Relaxed structures: Fm-3m Cu(111) on Pnnm CaBr2(010)

10 cells of Cu(111) on 2 of CaBr2(010), with [1-21] along [001]; the film is strained by +4.5% and −0.9% in the plane and −1.0% along its normal. The learned potential PET-MAD placed the film on the substrate, for up to three pairs of terminations. DFT then relaxed up to 6 Å on each side of the interface, with the rest of the substrate held and the rest of the film rigid, and the same atoms of each slab alone.

The interface (24 Br, 12 Ca and 60 Cu atoms), relaxed in r2SCAN+rVV10:
96
Lattice="4.3331 0 0 0 13.1911 0 0 0 44.8" pbc="T T F"
Br 0.006 4.556 6.748
Br 0.006 11.151 6.748
Ca 2.171 3.348 8.06
Ca 2.171 9.943 8.06
Br 0.004 1.597 9.022
Br 0.004 8.193 9.022
Br 2.168 4.977 10.388
Br 2.168 11.573 10.388
Ca 0.002 6.592 11.415
Ca 0.002 13.187 11.415
Br 2.167 1.485 12.607
Br 2.167 8.081 12.607
Br 0 4.783 13.656
Br 0 11.379 13.656
Ca 2.167 3.298 14.856
Ca 2.167 9.893 14.856
Br 0 1.812 16.055
Br 0 8.408 16.055
Br 2.167 5.11 17.105
Br 2.167 11.706 17.105
Ca 0 0 18.304
Ca 0 6.596 18.304
Br 2.167 1.485 19.503
Br 2.167 8.081 19.503
Br 0 4.783 20.553
Br 0 11.379 20.553
Ca 2.181 3.285 21.734
Ca 2.156 9.882 21.735
Br 0.032 1.667 22.743
Br 4.308 8.267 22.75
Br 2.048 5.099 24.029
Br 2.301 11.692 24.033
Ca 0.146 0.028 25.16
Ca 4.206 6.62 25.16
Br 2.318 1.942 25.745
Br 2.042 8.532 25.752
Cu 3.283 0.741 28.03
Cu 1.101 2.104 28.018
Cu 3.292 3.477 28.029
Cu 1.121 4.776 28.022
Cu 1.113 7.327 28.023
Cu 3.287 8.7 28.025
Cu 1.097 10.084 28.027
Cu 3.285 11.378 28.028
Cu 3.31 6.027 28.077
Cu 1.095 12.63 28.071
Cu 0.47 0.806 30.035
Cu 2.641 2.109 30.032
Cu 0.474 3.414 30.018
Cu 0.472 8.701 30.009
Cu 2.64 10.017 30.028
Cu 2.628 4.73 30.061
Cu 0.487 6.078 30.062
Cu 2.643 7.389 30.051
Cu 0.468 11.319 30.067
Cu 2.631 12.667 30.061
Cu 4.181 4.74 32.049
Cu 2.006 0.792 32.066
Cu 4.17 2.109 32.068
Cu 2.002 3.419 32.069
Cu 2.016 6.063 32.07
Cu 4.176 7.389 32.068
Cu 2 8.704 32.062
Cu 4.17 10.009 32.067
Cu 2.013 11.335 32.066
Cu 4.181 12.661 32.055
Cu 3.517 0.786 34.092
Cu 1.35 2.105 34.092
Cu 3.517 3.424 34.092
Cu 1.35 4.743 34.092
Cu 3.517 6.063 34.092
Cu 1.35 7.382 34.092
Cu 3.517 8.701 34.092
Cu 1.35 10.02 34.092
Cu 3.517 11.339 34.092
Cu 1.35 12.658 34.092
Cu 0.702 0.787 36.103
Cu 2.869 2.106 36.103
Cu 0.702 3.425 36.103
Cu 2.869 4.745 36.103
Cu 0.702 6.064 36.103
Cu 2.869 7.383 36.103
Cu 0.702 8.702 36.103
Cu 2.869 10.021 36.103
Cu 0.702 11.34 36.103
Cu 2.869 12.659 36.103
Cu 2.215 0.786 38.102
Cu 0.048 2.105 38.102
Cu 2.215 3.424 38.102
Cu 0.048 4.743 38.102
Cu 2.215 6.062 38.102
Cu 0.048 7.382 38.102
Cu 2.215 8.701 38.102
Cu 0.048 10.02 38.102
Cu 2.215 11.339 38.102
Cu 0.048 12.658 38.102

The slab of Pnnm CaBr2(010) alone (24 Br and 12 Ca atoms), relaxed in r2SCAN+rVV10:
36
Lattice="4.3331 0 0 0 13.1911 0 0 0 33.6" pbc="T T F"
Br 0.006 4.556 6.959
Br 0.006 11.151 6.959
Ca 2.171 3.348 8.27
Ca 2.171 9.943 8.27
Br 0.004 1.597 9.232
Br 0.004 8.193 9.232
Br 2.168 4.977 10.599
Br 2.168 11.573 10.599
Ca 0.002 6.592 11.626
Ca 0.002 13.187 11.626
Br 2.167 1.485 12.818
Br 2.167 8.081 12.818
Br 0 4.783 13.867
Br 0 11.379 13.867
Ca 2.167 3.298 15.066
Ca 2.167 9.893 15.066
Br 0 1.812 16.266
Br 0 8.408 16.266
Br 2.167 5.11 17.315
Br 2.167 11.706 17.315
Ca 0 0 18.514
Ca 0 6.596 18.514
Br 2.167 1.485 19.714
Br 2.167 8.081 19.714
Br 0 4.783 20.763
Br 0 11.379 20.763
Ca 2.166 3.292 21.959
Ca 2.166 9.887 21.959
Br 0 1.685 22.988
Br 0.001 8.28 22.987
Br 2.172 4.904 24.349
Br 2.172 11.5 24.349
Ca 0.003 0.053 25.319
Ca 0.003 6.649 25.318
Br 2.17 1.255 26.641
Br 2.17 7.851 26.64

The strained slab of Fm-3m Cu(111) alone (60 Cu atoms), relaxed in r2SCAN+rVV10:
60
Lattice="4.3331 0 0 0 13.1911 0 0 0 23.04" pbc="T T F"
Cu 3.299 0.782 6.471
Cu 1.132 2.102 6.471
Cu 3.299 3.421 6.471
Cu 1.132 4.74 6.471
Cu 3.299 6.059 6.471
Cu 1.132 7.378 6.471
Cu 3.299 8.697 6.471
Cu 1.132 10.016 6.471
Cu 3.299 11.335 6.471
Cu 1.132 12.654 6.471
Cu 0.484 0.782 8.476
Cu 2.65 2.101 8.476
Cu 0.484 3.42 8.476
Cu 2.65 4.739 8.476
Cu 0.484 6.058 8.476
Cu 2.65 7.378 8.476
Cu 0.484 8.697 8.476
Cu 2.65 10.016 8.476
Cu 0.484 11.335 8.476
Cu 2.65 12.654 8.476
Cu 2.012 0.782 10.495
Cu 4.179 2.101 10.495
Cu 2.012 3.42 10.495
Cu 4.179 4.739 10.495
Cu 2.012 6.058 10.495
Cu 4.179 7.377 10.495
Cu 2.012 8.696 10.495
Cu 4.179 10.016 10.495
Cu 2.012 11.335 10.495
Cu 4.179 12.654 10.495
Cu 3.519 0.782 12.522
Cu 1.352 2.101 12.522
Cu 3.519 3.42 12.522
Cu 1.352 4.739 12.522
Cu 3.519 6.058 12.522
Cu 1.352 7.377 12.522
Cu 3.519 8.696 12.522
Cu 1.352 10.015 12.522
Cu 3.519 11.335 12.522
Cu 1.352 12.654 12.522
Cu 0.704 0.783 14.534
Cu 2.871 2.102 14.534
Cu 0.704 3.421 14.534
Cu 2.871 4.74 14.534
Cu 0.704 6.059 14.534
Cu 2.871 7.378 14.534
Cu 0.704 8.697 14.534
Cu 2.871 10.017 14.534
Cu 0.704 11.336 14.534
Cu 2.871 12.655 14.534
Cu 2.217 0.782 16.532
Cu 0.051 2.101 16.532
Cu 2.217 3.42 16.532
Cu 0.051 4.739 16.532
Cu 2.217 6.058 16.532
Cu 0.051 7.377 16.532
Cu 2.217 8.696 16.532
Cu 0.051 10.015 16.532
Cu 2.217 11.335 16.532
Cu 0.051 12.654 16.532
